Relaxed structures from a DFT study of gaseous TaCl4(OAc); name: (acetato)tetrachlorotantalum

They can include metastable forms and fragments. An ion may have rearranged or come apart. Learned potentials proposed many of the starting structures.

The neutral form of TaCl4(OAc) (2 C, 4 Cl, 3 H, 2 O and 1 Ta atoms, singlet), relaxed in ωB97X-D3(BJ):
12
pbc="F F F"
Ta 1.485 -0.054 -0.946
Cl 1.591 2.207 -0.436
Cl 1.671 0.324 -3.176
Cl 1.031 -2.307 -1.245
Cl 3.563 -0.456 -0.125
O 0.475 -0.264 0.937
C -0.656 -0.015 0.41
C -1.905 0.06 1.21
O -0.641 0.197 -0.846
H -2.758 -0.232 0.599
H -2.038 1.101 1.518
H -1.818 -0.561 2.1

The cation of TaCl4(OAc) (2 C, 4 Cl, 3 H, 2 O and 1 Ta atoms, charge +1, doublet), relaxed in ωB97X-D3(BJ):
12
pbc="F F F"
Ta 1.512 0.14 -0.74
Cl 2.088 2.241 -0.281
Cl 1.846 0.096 -2.938
Cl 1.564 -2.319 -0.556
Cl 3.398 -0.791 0.35
O -0.501 0.14 -0.956
C -0.742 0.088 0.328
C -2.112 0.099 0.863
O 0.314 0.025 1.024
H -2.652 0.95 0.44
H -2.098 0.139 1.949
H -2.618 -0.808 0.518

The anion of TaCl4(OAc) (2 C, 4 Cl, 3 H, 2 O and 1 Ta atoms, charge -1, doublet), relaxed in ωB97X-D3(BJ):
12
pbc="F F F"
Ta 1.505 -0.06 -0.945
Cl 1.678 2.305 -0.473
Cl 1.565 0.326 -3.252
Cl 1.113 -2.418 -1.283
Cl 3.588 -0.476 0.038
O 0.456 -0.247 0.954
C -0.658 -0.009 0.402
C -1.922 0.07 1.203
O -0.656 0.19 -0.848
H -2.779 -0.169 0.574
H -2.027 1.093 1.573
H -1.864 -0.605 2.057

The neutral form of TaCl3(OAc) (2 C, 3 Cl, 3 H, 2 O and 1 Ta atoms, doublet), relaxed in ωB97X-D3(BJ):
11
pbc="F F F"
Ta -0.048 0.575 1.803
Cl 2.091 0.7 2.6
Cl -1.025 2.611 2.232
Cl -1.169 -0.949 3.085
O -0.472 0.897 -0.212
C 0.035 -0.229 -0.601
C 0.027 -0.608 -2.039
O 0.513 -0.944 0.312
H 0.496 -1.58 -2.175
H -1.006 -0.629 -2.393
H 0.557 0.156 -2.611

The cation of TaCl3(OAc) (2 C, 3 Cl, 3 H, 2 O and 1 Ta atoms, charge +1, singlet), relaxed in ωB97X-D3(BJ):
11
pbc="F F F"
Ta 0.02 0.507 1.781
Cl 2.083 0.545 2.579
Cl -1.007 2.442 2.083
Cl -1.037 -0.828 3.216
O -0.536 -0.83 0.323
C 0.021 -0.147 -0.626
C -0.005 -0.568 -2.035
O 0.575 0.921 -0.196
H 0.663 0.049 -2.631
H 0.256 -1.626 -2.098
H -1.034 -0.465 -2.395

The anion of TaCl3(OAc) (2 C, 3 Cl, 3 H, 2 O and 1 Ta atoms, charge -1, triplet), relaxed in ωB97X-D3(BJ):
11
pbc="F F F"
Ta -0.581 1.184 1.452
Cl 1.78 1.635 1.61
Cl -1.471 3.385 1.753
Cl -2.175 0.074 2.832
O 0.118 -0.875 0.731
C 0.086 -0.448 -0.445
C 0.549 -1.281 -1.609
O -0.337 0.741 -0.647
H -0.074 -1.084 -2.483
H 1.576 -0.992 -1.848
H 0.529 -2.338 -1.347
